Relaxed point defects in Mg2ZnS3 (Cmc21)

Each is one defect in a periodic cell, named by the atoms that it adds and removes. Nearby atoms may have rearranged, and its site needn't be the most stable one. Unless it was free, the lattice is the bulk crystal's, which may come from another functional.

Mg in place of one S atom (Mg25S35Zn12, charge -1, atomic moments summing to 0.3 μB), relaxed in r2SCAN+rVV10:
72
Lattice="11.8345 0 0 0 0 12.7307 5.9172 -10.2448 6.3654" pbc="T T T"
S 11.902 -1.145 2.339
S 4.055 -1.158 2.428
S 7.858 -1.23 2.376
Mg 2.015 -2.306 3.155
Zn 5.953 -2.311 3.178
Mg 9.925 -2.266 3.169
S 11.849 -5.745 5.483
S 5.975 -2.317 5.517
S 7.842 -5.654 5.615
S 1.92 -2.18 5.583
S 9.959 -2.217 5.594
S 13.704 -9.105 5.729
S 4.019 -5.582 5.721
Mg 11.822 -0.595 6.022
Mg 15.819 -7.978 6.309
Zn 11.784 -7.915 6.34
Mg 9.894 -4.527 6.331
Mg 13.765 -4.483 6.341
Mg 3.985 -1.137 6.312
Mg 7.952 -1.041 6.288
Mg 7.95 -7.97 6.404
Zn 5.969 -4.474 6.386
S 11.707 -7.827 8.657
S 5.958 -4.461 8.716
S 11.856 -0.973 8.696
S 7.831 -8.009 8.812
S 15.772 -7.987 8.806
S 9.903 -4.549 8.783
S 13.701 -4.531 8.777
S 4.038 -1.174 8.769
S 7.849 -1.119 8.763
Mg 13.653 -9.105 9.28
Mg 3.937 -5.631 9.426
Zn 11.808 -5.672 9.539
Zn 5.951 -2.28 9.527
Mg 1.956 -2.211 9.511
Mg 9.92 -2.212 9.493
Mg 9.845 -9.084 9.598
Mg 7.886 -5.707 9.561
Zn 6.195 -9.332 10.009
Mg 15.947 -8.312 11.402
S 13.585 -9.068 11.721
S 4.062 -5.822 11.884
S 11.836 -5.742 11.87
S 5.929 -2.41 11.868
S 9.961 -2.27 11.944
S 9.836 -9.038 12.03
S 7.822 -5.763 12.003
S 1.986 -2.324 11.96
Mg 7.564 -8.165 12.688
Zn 11.792 -7.937 12.654
Mg 13.883 -4.681 12.667
Zn 5.91 -4.624 12.674
Mg 9.857 -4.6 12.701
Mg 4 -1.166 12.712
Mg 7.892 -1.224 12.687
Zn 11.909 -1.243 12.775
Zn 16.622 -8.924 13.786
S 11.888 -7.892 15.021
S 5.922 -4.487 15.042
S 9.945 -4.594 15.142
S 13.804 -4.625 15.123
S 7.855 -7.983 15.217
Mg 9.918 -9.078 15.834
S 15.898 -8 15.775
Mg 7.889 -5.666 15.9
Zn 11.862 -5.713 15.868
Mg 13.758 -9.096 16.009
Mg 4.003 -5.611 16.004
Zn 6.117 -9.173 16.208
S 9.942 -9.099 18.286
S 6.01 -9.251 18.475

Mg in place of one S atom (Mg25S35Zn12, charge -3, atomic moments summing to 0.3 μB), relaxed in r2SCAN+rVV10:
72
Lattice="11.8345 0 0 0 0 12.7307 5.9172 -10.2448 6.3654" pbc="T T T"
S 11.901 -1.145 2.323
S 7.867 -1.224 2.356
S 4.063 -1.167 2.474
Mg 1.992 -2.292 3.186
Mg 9.942 -2.252 3.171
Zn 5.984 -2.294 3.271
S 11.841 -5.791 5.478
S 7.816 -5.695 5.638
S 10.046 -2.372 5.57
S 2.044 -2.283 5.606
S 6.157 -2.21 5.57
S 13.689 -9.121 5.679
S 4.068 -5.547 5.684
Mg 11.908 -0.751 6.122
Mg 15.814 -7.955 6.201
Zn 11.773 -7.953 6.326
Mg 13.78 -4.557 6.331
Mg 4.084 -1.138 6.292
Mg 7.895 -8.018 6.417
Mg 9.867 -4.611 6.36
Zn 6.003 -4.367 6.358
Mg 8.608 -0.575 6.427
S 11.624 -7.842 8.633
S 15.638 -7.891 8.667
S 5.945 -4.465 8.7
S 7.772 -8.051 8.823
S 9.844 -4.593 8.81
S 13.637 -4.533 8.761
S 4.067 -1.191 8.771
S 7.878 -1.134 8.779
S 11.891 -1.082 8.783
Mg 13.619 -9.081 9.195
Mg 3.893 -5.597 9.37
Zn 11.765 -5.699 9.541
Zn 5.983 -2.292 9.522
Mg 9.919 -2.25 9.512
Mg 2.001 -2.24 9.545
Mg 7.823 -5.767 9.587
Mg 9.776 -9.091 9.653
Zn 6.179 -9.369 10.256
Mg 15.895 -8.192 11.35
S 13.483 -8.969 11.598
S 3.965 -5.674 11.824
S 11.776 -5.716 11.875
S 5.927 -2.402 11.874
S 7.787 -5.767 12.022
S 1.987 -2.297 11.988
S 9.948 -2.283 11.955
S 9.738 -9.021 12.08
Zn 11.71 -7.941 12.623
Zn 5.875 -4.635 12.664
Mg 9.795 -4.599 12.712
Mg 13.806 -4.64 12.682
Mg 7.892 -1.223 12.673
Mg 7.312 -8.209 12.777
Mg 4.011 -1.189 12.765
Zn 11.893 -1.22 12.771
Zn 16.674 -8.994 13.62
S 11.914 -7.911 15.005
S 5.931 -4.461 15.047
S 9.937 -4.598 15.148
S 13.786 -4.622 15.134
S 7.961 -7.961 15.288
S 15.919 -7.984 15.716
Mg 9.968 -9.105 15.866
Mg 7.884 -5.663 15.928
Zn 11.845 -5.738 15.861
Mg 13.828 -9.1 15.953
Mg 4.013 -5.617 15.973
Zn 6.131 -9.164 16.06
S 9.921 -9.138 18.319
S 5.981 -9.265 18.381

Mg in place of one S atom (Mg25S35Zn12, charge -5, atomic moments summing to 0.3 μB), relaxed in r2SCAN+rVV10:
72
Lattice="11.8345 0 0 0 0 12.7307 5.9172 -10.2448 6.3654" pbc="T T T"
S 11.852 -1.369 2.388
S 7.874 -1.034 2.427
S 3.958 -1.205 2.514
Mg 9.789 -2.372 3.145
Zn 5.97 -2.17 3.188
Mg 1.959 -2.369 3.466
S 4.274 -5.611 5.224
S 6.022 -2.205 5.516
S 7.926 -5.62 5.616
S 10.031 -2.232 5.563
S 9.938 -9.066 5.655
S 11.936 -5.821 5.672
Mg 15.765 -7.942 5.812
S 2.238 -2.816 5.834
Zn 5.979 -4.436 6.255
Mg 3.923 -1.149 6.349
Mg 8.042 -1.033 6.256
Mg 7.884 -7.947 6.4
Mg 9.985 -4.524 6.415
Zn 11.905 -8.004 6.535
Zn 0.972 -0.791 6.516
Mg 14.15 -5.16 6.741
S 15.003 -7.273 7.928
S 5.842 -4.345 8.59
S 7.874 -1.207 8.723
S 7.829 -8.07 8.752
S 11.772 -1.152 8.802
S 3.993 -1.103 8.825
S 11.869 -8.013 8.856
S 9.798 -4.693 8.856
S 13.716 -4.524 9.118
Zn 5.918 -2.229 9.504
Mg 9.823 -9.067 9.597
Mg 7.571 -5.822 9.606
Zn 11.787 -5.79 9.564
Mg 9.857 -2.374 9.576
Mg 1.935 -2.199 9.592
Mg 14.548 -8.931 9.691
Mg 4.075 -5.789 9.67
Zn 5.621 -7.749 10.4
Mg 17.248 -10.227 10.85
S 11.757 -5.738 11.936
S 5.905 -2.305 11.87
S 9.79 -9.044 12.032
S 7.855 -5.658 12.042
S 9.906 -2.257 12.028
S 1.919 -2.161 12.036
S 13.713 -8.916 12.106
S 3.914 -5.513 12.265
Mg 7.317 -8.334 12.533
Mg 16.061 -8.022 12.644
Zn 11.707 -7.949 12.736
Zn 5.971 -4.525 12.683
Mg 13.663 -4.481 12.75
Mg 7.865 -1.136 12.732
Mg 9.831 -4.579 12.793
Mg 3.965 -1.128 12.803
Zn 11.822 -1.121 12.828
S 6.035 -4.351 15.035
S 7.747 -8.027 15.133
S 11.743 -7.88 15.111
S 15.817 -8.033 15.234
S 9.908 -4.702 15.235
S 13.674 -4.606 15.186
Mg 4.008 -5.614 15.55
Mg 13.72 -9.121 15.733
Zn 5.906 -9.217 15.912
Mg 9.79 -9.047 15.942
Mg 7.822 -5.745 15.911
Zn 11.86 -5.751 16.071
S 13.645 -9.173 18.15
S 5.96 -9.221 18.273

Zn in place of one S atom (Mg24S35Zn13, charge +4), relaxed in r2SCAN+rVV10:
72
Lattice="11.8345 0 0 0 0 12.7307 5.9172 -10.2448 6.3654" pbc="T T T"
S 4.017 -1.172 2.44
S 7.882 -1.123 2.467
S 11.846 -0.907 2.665
Zn 5.964 -2.266 3.183
Mg 9.862 -2.274 3.284
Mg 2.009 -2.242 3.271
Mg 8 -7.899 5.347
Mg 15.734 -7.849 5.327
S 11.885 -5.745 5.539
S 5.954 -2.295 5.503
S 7.852 -5.562 5.65
S 4.057 -5.521 5.618
S 10.021 -9.076 5.65
S 13.752 -9.098 5.668
S 1.931 -2.211 5.703
S 9.968 -2.206 5.724
Zn 11.887 -7.881 6.381
Mg 9.943 -4.562 6.364
Mg 13.809 -4.552 6.392
Zn 5.96 -4.437 6.376
Mg 4.009 -1.149 6.375
Mg 7.884 -1.117 6.359
Zn 11.88 -1.243 6.568
Zn 17.143 -9.522 7.632
S 11.915 -7.843 8.712
S 5.919 -4.464 8.705
S 9.992 -4.623 8.8
S 13.804 -4.648 8.815
S 7.833 -1.178 8.783
S 4.066 -1.149 8.788
S 16.05 -8.059 8.973
S 11.906 -1.13 8.95
Mg 13.849 -9.048 9.545
Mg 2.143 -2.362 9.526
Zn 5.929 -2.278 9.548
Mg 9.832 -2.302 9.482
Zn 11.897 -5.695 9.618
Mg 4.017 -5.648 9.6
Mg 10.347 -9.287 9.72
Mg 7.906 -5.186 9.747
Zn 17.229 -9.407 10.409
Zn 11.894 -1.321 11.761
S 11.868 -5.755 11.917
S 5.96 -2.362 11.873
S 9.882 -2.274 11.947
S 9.934 -9.039 12.043
S 13.793 -9.035 11.997
S 4.047 -5.67 12.033
S 2.049 -2.276 11.968
S 7.862 -5.666 12.07
S 5.92 -9.142 12.516
Mg 13.817 -4.582 12.739
Zn 5.926 -4.504 12.746
Mg 4.051 -1.137 12.735
Zn 11.886 -7.914 12.753
Mg 9.952 -4.571 12.784
Mg 7.864 -1.164 12.764
Mg 7.996 -7.91 12.918
Mg 15.68 -7.875 12.959
S 11.872 -7.833 15.072
S 5.954 -4.413 15.055
S 9.992 -4.535 15.202
S 13.723 -4.499 15.164
S 7.897 -7.94 15.434
S 15.784 -7.916 15.447
Zn 5.909 -9.11 15.549
Mg 10.051 -9.135 15.932
Mg 7.909 -5.472 15.936
Mg 3.967 -5.43 15.916
Mg 13.666 -9.169 15.953
Zn 11.88 -5.68 15.956
S 5.95 -9.208 18.271

Zn in place of one S atom (Mg24S35Zn13, charge -2), relaxed in r2SCAN+rVV10:
72
Lattice="11.8345 0 0 0 0 12.7307 5.9172 -10.2448 6.3654" pbc="T T T"
S 11.824 -1.173 2.142
S 7.84 -1.162 2.491
S 3.969 -1.139 2.481
Zn 5.896 -2.253 3.225
Mg 9.935 -2.224 3.244
Mg 1.87 -2.187 3.266
S 11.833 -5.825 5.556
S 7.715 -5.667 5.558
S 9.66 -2.544 5.64
S 5.819 -2.278 5.56
S 13.781 -9.088 5.68
S 4.003 -5.647 5.673
S 1.788 -2.263 5.687
Mg 7.905 -8.016 6.099
Mg 3.807 -1.084 6.316
Mg 7.842 -1.114 6.34
Zn 11.367 -1.086 6.324
Zn 11.867 -7.989 6.438
Mg 15.863 -7.996 6.39
Mg 9.803 -4.786 6.416
Mg 13.771 -4.561 6.378
Zn 5.887 -4.468 6.396
S 8.059 -7.872 8.485
S 5.921 -4.465 8.741
S 11.787 -1.129 8.741
S 11.906 -7.951 8.779
S 15.994 -8.043 8.808
S 13.78 -4.651 8.821
S 9.946 -4.632 8.836
S 3.984 -1.177 8.765
S 7.798 -1.154 8.796
Zn 6.362 -9.195 9.457
Mg 7.868 -5.713 9.548
Mg 1.932 -2.3 9.473
Mg 9.838 -2.295 9.51
Mg 13.943 -9.068 9.601
Mg 9.849 -9.045 9.6
Mg 4.004 -5.757 9.584
Zn 11.861 -5.751 9.576
Zn 5.892 -2.275 9.556
Zn 5.995 -9.345 11.701
S 11.869 -5.762 11.919
S 1.96 -2.272 11.913
S 5.896 -2.286 11.905
S 9.873 -2.253 11.932
S 9.825 -8.955 12.045
S 3.998 -5.643 12.032
S 7.868 -5.465 11.976
S 13.861 -9.008 12.05
Zn 11.839 -1.211 12.597
Zn 11.862 -7.98 12.717
Zn 5.886 -4.482 12.71
Mg 9.946 -4.527 12.743
Mg 7.608 -7.751 12.763
Mg 13.808 -4.552 12.771
Mg 7.878 -1.162 12.78
Mg 3.932 -1.133 12.761
Mg 16.103 -7.981 12.928
S 11.864 -7.884 15.077
S 5.893 -4.423 15.069
S 9.948 -4.57 15.176
S 13.744 -4.544 15.22
S 7.844 -7.961 15.251
S 15.806 -7.955 15.341
Mg 9.902 -9.095 15.838
Zn 5.904 -9.168 15.855
Zn 11.84 -5.712 15.938
Mg 7.865 -5.614 15.877
Mg 13.777 -9.099 15.968
Mg 3.96 -5.62 15.97
S 5.923 -9.243 18.209
S 10.01 -9.109 18.276

Zn in place of one S atom (Mg24S35Zn13, charge -4), relaxed in r2SCAN+rVV10:
72
Lattice="11.8345 0 0 0 0 12.7307 5.9172 -10.2448 6.3654" pbc="T T T"
S 11.652 -1.076 2.136
S 7.73 -1.187 2.468
S 3.866 -1.112 2.472
Mg 9.847 -2.219 3.225
Zn 5.744 -2.23 3.253
Mg 1.669 -1.661 3.628
S 4.087 -5.78 5.525
S 11.799 -5.884 5.575
S 7.755 -5.542 5.602
S 5.658 -2.208 5.581
S 9.736 -2.372 5.652
S 1.817 -2.658 5.857
Mg 7.886 -7.93 6.131
Mg 3.385 -0.823 6.246
Mg 15.856 -8.081 6.286
Zn 5.821 -4.406 6.348
Mg 7.748 -1.13 6.288
Zn 11.714 -1.052 6.347
Mg 13.854 -4.901 6.447
Mg 9.867 -4.633 6.398
Zn 11.791 -8.036 6.493
S 7.738 -7.838 8.506
S 15.646 -7.955 8.659
S 5.858 -4.442 8.721
S 3.92 -1.115 8.722
S 11.618 -8.017 8.818
S 9.929 -4.638 8.839
S 7.759 -1.166 8.766
S 11.764 -1.151 8.798
S 13.754 -4.717 8.878
Mg 1.924 -2.333 9.427
Mg 7.827 -5.697 9.549
Mg 9.798 -2.308 9.5
Zn 5.806 -2.237 9.514
Mg 13.689 -9.079 9.569
Mg 3.985 -5.754 9.638
Zn 11.828 -5.84 9.597
Zn 5.756 -9 9.661
Mg 9.231 -9.154 9.942
Zn 6.928 -9.638 11.557
S 11.969 -5.697 11.944
S 1.95 -2.298 11.892
S 5.845 -2.307 11.879
S 9.841 -2.25 11.923
S 14.068 -9.059 11.98
S 7.929 -5.492 12.006
S 4.099 -5.774 12.059
S 10.248 -8.82 12.181
Mg 16.618 -8.421 12.416
Zn 11.837 -1.223 12.611
Zn 5.928 -4.514 12.707
Zn 12.224 -7.897 12.778
Mg 13.932 -4.558 12.814
Mg 10.001 -4.52 12.761
Mg 7.826 -1.179 12.758
Mg 3.882 -1.132 12.786
Mg 7.99 -7.844 12.858
S 15.939 -8.025 15.039
S 12.003 -7.831 15.138
S 5.896 -4.406 15.069
S 9.979 -4.571 15.201
S 13.781 -4.402 15.242
S 7.919 -7.892 15.35
Zn 5.966 -9.162 15.826
Mg 9.994 -9.052 15.831
Mg 3.936 -5.694 15.799
Mg 13.927 -9.095 15.884
Mg 7.872 -5.547 15.921
Zn 11.969 -5.636 15.951
S 5.954 -9.255 18.17
S 9.951 -9.117 18.28
S 13.738 -9.114 18.341

Zn in place of one S atom (Mg24S35Zn13, charge +3, atomic moments summing to 0.2 μB), relaxed in r2SCAN+rVV10:
72
Lattice="11.8345 0 0 0 0 12.7307 5.9172 -10.2448 6.3654" pbc="T T T"
S 4.022 -1.084 2.489
S 7.88 -1.138 2.477
S 11.878 -0.883 2.66
Zn 5.944 -2.221 3.212
Mg 2.027 -2.213 3.265
Mg 9.891 -2.235 3.277
Mg 8.023 -7.889 5.402
Mg 15.737 -7.865 5.356
S 11.881 -5.747 5.536
S 5.955 -2.315 5.533
S 4.06 -5.528 5.615
S 7.855 -5.546 5.626
S 13.735 -9.088 5.657
S 1.933 -2.218 5.708
S 9.97 -2.224 5.723
Zn 11.879 -7.879 6.417
Mg 9.943 -4.57 6.396
Mg 13.811 -4.558 6.393
Zn 5.958 -4.454 6.424
Mg 4.014 -1.128 6.352
Mg 7.889 -1.125 6.364
Zn 11.872 -1.24 6.557
Zn 5.514 -9.355 7.707
S 11.85 -7.889 8.739
S 6.006 -4.524 8.747
S 9.946 -4.685 8.825
S 13.806 -4.651 8.818
S 4.094 -1.192 8.778
S 7.834 -1.174 8.788
S 16.003 -8.052 8.991
S 11.862 -1.151 8.953
Mg 2.127 -2.351 9.511
Mg 9.776 -2.376 9.519
Mg 13.793 -9.08 9.584
Mg 9.875 -9.015 9.589
Mg 7.917 -5.768 9.599
Zn 11.889 -5.723 9.588
Mg 4.04 -5.648 9.591
Zn 5.971 -2.332 9.567
Zn 5.684 -9.223 10.329
Zn 11.887 -1.302 11.805
S 11.876 -5.742 11.905
S 5.953 -2.335 11.893
S 9.933 -9.031 12.024
S 13.788 -9.036 12.032
S 4.048 -5.655 12.038
S 7.853 -5.666 12.039
S 2.048 -2.267 11.96
S 9.886 -2.269 11.969
S 5.941 -9.142 12.517
Zn 11.867 -7.909 12.724
Mg 9.931 -4.582 12.749
Mg 13.816 -4.573 12.745
Zn 5.948 -4.491 12.723
Mg 4.04 -1.134 12.787
Mg 7.872 -1.149 12.777
Mg 8.014 -7.895 12.924
Mg 15.7 -7.88 12.935
S 5.944 -4.377 15.046
S 11.86 -7.829 15.058
S 9.993 -4.513 15.181
S 13.727 -4.49 15.176
S 7.902 -7.939 15.443
S 15.794 -7.919 15.445
Zn 5.922 -9.12 15.527
Mg 10.048 -9.164 15.913
Mg 13.663 -9.158 15.941
Zn 11.866 -5.673 15.947
Mg 7.903 -5.455 15.916
Mg 3.978 -5.434 15.909
S 5.967 -9.195 18.28
S 10.039 -9.092 18.36

Zn in place of one S atom (Mg24S35Zn13, charge -1, atomic moments summing to 0.4 μB), relaxed in r2SCAN+rVV10:
72
Lattice="11.8345 0 0 0 0 12.7307 5.9172 -10.2448 6.3654" pbc="T T T"
S 11.804 -1.082 2.227
S 7.807 -1.176 2.465
S 3.974 -1.135 2.466
Zn 5.878 -2.277 3.205
Mg 1.884 -2.181 3.223
Mg 9.897 -2.233 3.208
S 11.836 -5.752 5.544
S 5.775 -2.332 5.54
S 3.926 -5.586 5.624
S 7.742 -5.633 5.584
S 9.735 -2.396 5.64
S 1.668 -2.009 5.654
Mg 7.916 -7.978 6.181
Mg 15.8 -7.944 6.305
Mg 13.719 -4.384 6.335
Mg 7.766 -1.176 6.329
Mg 3.814 -1.081 6.322
Zn 11.884 -7.933 6.39
Mg 9.82 -4.666 6.394
Zn 5.852 -4.509 6.391
Zn 11.158 -0.824 6.684
S 7.953 -7.916 8.579
S 15.88 -8.004 8.722
S 11.883 -7.9 8.726
S 5.913 -4.479 8.735
S 9.944 -4.622 8.83
S 13.791 -4.594 8.788
S 3.981 -1.166 8.774
S 7.794 -1.172 8.789
S 11.775 -1.146 8.916
Zn 6.067 -9.066 9.41
Mg 13.863 -9.086 9.542
Mg 9.867 -9.037 9.548
Mg 7.875 -5.707 9.54
Zn 5.881 -2.286 9.549
Mg 3.985 -5.739 9.568
Zn 11.885 -5.713 9.55
Mg 1.965 -2.293 9.557
Mg 9.794 -2.322 9.596
Zn 6.289 -9.485 11.686
S 11.909 -5.739 11.896
S 5.884 -2.372 11.896
S 13.804 -9.089 11.986
S 10.01 -8.998 11.993
S 4.087 -5.88 12.025
S 7.884 -5.585 11.988
S 1.963 -2.312 11.992
S 9.88 -2.258 12.009
Zn 11.937 -7.923 12.721
Zn 5.899 -4.575 12.711
Mg 9.951 -4.558 12.746
Zn 11.847 -1.181 12.655
Mg 16.011 -8.338 12.807
Mg 7.975 -7.878 12.791
Mg 13.911 -4.643 12.753
Mg 7.84 -1.175 12.758
Mg 3.954 -1.143 12.753
S 11.881 -7.872 15.07
S 5.904 -4.451 15.059
S 7.856 -7.977 15.247
S 15.866 -7.993 15.24
S 9.95 -4.577 15.182
S 13.76 -4.535 15.2
Zn 5.93 -9.162 15.943
Mg 9.93 -9.089 15.878
Mg 13.807 -9.102 15.919
Mg 3.965 -5.652 15.919
Zn 11.861 -5.697 15.933
Mg 7.871 -5.625 15.893
S 5.926 -9.2 18.269
S 10.003 -9.089 18.311
S 13.756 -9.1 18.357

Zn in place of one S atom (Mg24S35Zn13, charge -3, atomic moments summing to 0.4 μB), loosely relaxed in r2SCAN+rVV10:
72
Lattice="11.8345 0 0 0 0 12.7307 5.9172 -10.2448 6.3654" pbc="T T T"
S 11.74 -0.994 2.285
S 7.762 -1.177 2.47
S 3.916 -1.126 2.481
Zn 5.812 -2.253 3.242
Mg 9.88 -2.195 3.241
Mg 1.812 -2.07 3.382
S 4.051 -5.723 5.516
S 11.799 -5.852 5.588
S 7.779 -5.551 5.579
S 5.698 -2.243 5.569
S 9.782 -2.315 5.669
S 1.753 -2.534 5.769
Mg 7.88 -7.922 6.17
Mg 3.525 -0.928 6.231
Mg 15.805 -8.032 6.252
Zn 5.846 -4.443 6.343
Mg 7.764 -1.137 6.308
Mg 13.828 -4.783 6.425
Mg 9.865 -4.588 6.401
Zn 11.785 -8.018 6.478
Zn 11.66 -0.923 6.511
S 7.72 -7.842 8.541
S 15.588 -7.92 8.623
S 5.859 -4.453 8.709
S 3.916 -1.144 8.729
S 11.592 -8.001 8.805
S 9.926 -4.609 8.847
S 7.767 -1.174 8.782
S 13.736 -4.665 8.864
S 11.775 -1.148 8.876
Mg 7.835 -5.679 9.534
Mg 1.932 -2.316 9.528
Zn 5.814 -2.253 9.51
Mg 13.658 -9.07 9.558
Zn 11.821 -5.82 9.583
Mg 3.96 -5.731 9.614
Mg 9.796 -2.298 9.569
Zn 5.697 -8.806 9.685
Mg 9.305 -9.147 9.884
Zn 6.909 -9.681 11.49
S 11.944 -5.708 11.932
S 5.86 -2.333 11.874
S 14.021 -9.065 11.97
S 4.093 -5.793 12.039
S 7.916 -5.573 11.997
S 1.935 -2.275 11.98
S 9.868 -2.24 12.001
S 10.271 -8.89 12.151
Mg 16.497 -8.449 12.38
Zn 5.928 -4.542 12.692
Zn 11.833 -1.16 12.734
Mg 8.083 -7.918 12.815
Zn 12.203 -7.885 12.783
Mg 13.923 -4.58 12.765
Mg 9.972 -4.54 12.762
Mg 7.823 -1.169 12.759
Mg 3.917 -1.132 12.781
S 15.927 -8.036 15.023
S 11.968 -7.835 15.129
S 5.915 -4.421 15.052
S 9.983 -4.551 15.205
S 13.775 -4.475 15.208
S 7.891 -7.935 15.278
Mg 9.97 -9.075 15.836
Mg 3.972 -5.714 15.792
Zn 5.934 -9.153 15.874
Mg 13.902 -9.093 15.87
Mg 7.886 -5.583 15.891
Zn 11.921 -5.663 15.976
S 5.932 -9.22 18.212
S 9.933 -9.108 18.283
S 13.711 -9.11 18.324

One interstitial Zn atom (Mg48S72Zn25, charge +2), relaxed in r2SCAN+rVV10:
145
Lattice="0 -13.6597 6.3654 11.8345 6.8298 6.3654 -11.8345 6.8298 6.3654" pbc="T T T"
S 0.029 -1.077 2.35
S -1.888 2.222 2.431
S 1.923 2.239 2.46
Zn 0.015 -5.728 3.227
Mg -1.916 -2.271 3.191
Mg 1.973 -2.27 3.215
Zn 0.018 1.101 3.186
Mg 3.974 1.135 3.172
Mg -3.929 1.161 3.198
S 0.018 1.061 5.527
S 6.05 4.411 5.497
S -5.918 4.461 5.532
S 0.014 -5.771 5.565
S -1.905 -2.248 5.629
S -4.006 1.16 5.633
S 4.028 1.178 5.618
S -1.956 4.547 5.596
S 1.923 -2.25 5.655
S 1.935 4.624 5.667
Mg 4.124 5.594 6.193
Zn -0.092 5.655 6.228
Mg 3.987 -1.153 6.349
Mg 7.944 5.679 6.342
Zn 0.016 -7.948 6.395
Mg -1.942 -4.572 6.378
Mg 1.967 -4.572 6.398
Mg -3.945 -1.155 6.385
Zn 0.006 -1.121 6.367
Mg -1.945 2.221 6.362
Mg 1.97 2.244 6.358
Zn 5.961 2.243 6.353
Zn -5.89 2.303 6.412
Mg -7.867 5.662 6.368
Mg -3.989 5.682 6.359
Zn 1.997 6.794 7.845
S -5.911 -4.484 8.72
S 5.926 -4.485 8.729
S -0.016 -1.066 8.705
S -5.905 2.342 8.738
S 5.921 2.33 8.7
S 3.873 5.722 8.709
S 0.065 5.778 8.704
S 1.919 8.977 8.71
S -5.907 9.16 8.704
S 5.961 9.191 8.711
S -4.006 -8 8.799
S 0.009 -7.896 8.75
S -1.896 -4.595 8.827
S -4.007 -1.182 8.819
S 4.046 -1.173 8.79
S 7.848 -1.192 8.819
S -1.89 2.232 8.801
S 1.917 2.186 8.797
S 9.938 2.232 8.835
S -7.814 5.639 8.81
S -3.991 5.651 8.799
S 7.85 5.67 8.789
S -1.926 9.075 8.8
S 4.036 -8.017 8.857
S 1.921 -4.575 8.86
S -7.813 -1.183 8.851
S -9.91 2.234 8.851
Zn 5.97 -9.155 9.515
Mg -1.962 -9.112 9.5
Mg 1.967 -9.099 9.538
Mg -3.957 -5.681 9.543
Zn 0.007 -5.714 9.548
Mg 3.977 -5.683 9.545
Mg 7.885 -5.677 9.539
Mg -1.955 -2.269 9.55
Mg 1.968 -2.218 9.49
Zn -5.898 -9.117 9.562
Mg -7.858 -5.69 9.561
Mg -9.867 -2.276 9.586
Zn -5.906 -2.319 9.583
Zn 5.934 -2.31 9.559
Mg 9.896 -2.278 9.578
Mg -7.856 1.143 9.59
Mg -3.95 1.141 9.558
Zn -0.005 1.083 9.577
Mg 3.976 1.123 9.561
Mg 7.894 1.123 9.558
Zn 6.146 4.401 9.624
Zn -5.909 4.518 9.568
Mg -1.997 4.52 9.559
Mg -3.974 7.966 9.559
Mg 4.084 8.039 9.641
Mg 1.962 4.409 9.669
Zn -0.12 8.005 9.679
S 0.042 -5.772 11.938
S -5.912 -2.36 11.918
S 5.92 -2.371 11.9
S 1.923 -2.103 11.938
S 0.002 1.095 11.907
S -5.895 4.47 11.903
S 5.911 4.493 11.9
S 0.027 7.888 11.948
S -7.816 -5.675 11.999
S -3.992 -5.665 11.985
S 3.969 -5.685 12.034
S 7.823 -5.665 11.985
S -9.912 -2.25 12.028
S -1.891 -2.245 11.992
S 9.942 -2.246 12.017
S -7.817 1.164 12.03
S -3.994 1.178 11.998
S 4.026 1.202 11.993
S 7.834 1.174 11.997
S -1.875 4.595 11.979
S -3.963 7.967 11.997
S 4.02 7.997 12.035
S -1.86 11.394 11.992
S 1.929 11.378 11.959
S 1.928 4.576 12.056
Mg 1.965 -4.389 12.527
Mg -9.868 -4.579 12.741
Mg -1.959 -4.562 12.717
Mg 9.889 -4.578 12.719
Zn -5.909 -4.543 12.73
Zn 5.93 -4.538 12.739
Mg -3.952 -1.151 12.713
Mg 7.879 -1.159 12.721
Zn -0.027 -1.07 12.739
Mg 4.009 -1.114 12.72
Zn -5.907 2.295 12.749
Mg -1.953 2.274 12.747
Mg -3.942 5.651 12.746
Zn 0.038 12.533 12.743
Mg -7.858 -1.16 12.763
Mg 1.966 2.24 12.781
Zn 5.939 2.298 12.756
Zn 0.008 5.699 12.792
Mg 3.972 5.681 12.791
Mg -1.944 9.088 12.769
Mg 1.978 9.094 12.792
S 0.009 -1.085 15.074
S 0.012 5.756 15.114
S -3.983 -1.168 15.155
S 4.023 -1.19 15.16
S -1.889 2.234 15.185
S 1.919 2.227 15.21
Mg -1.952 -2.256 15.921
Mg 1.972 -2.225 15.899
Zn 0.009 1.097 15.942
S 0.014 1.045 18.275
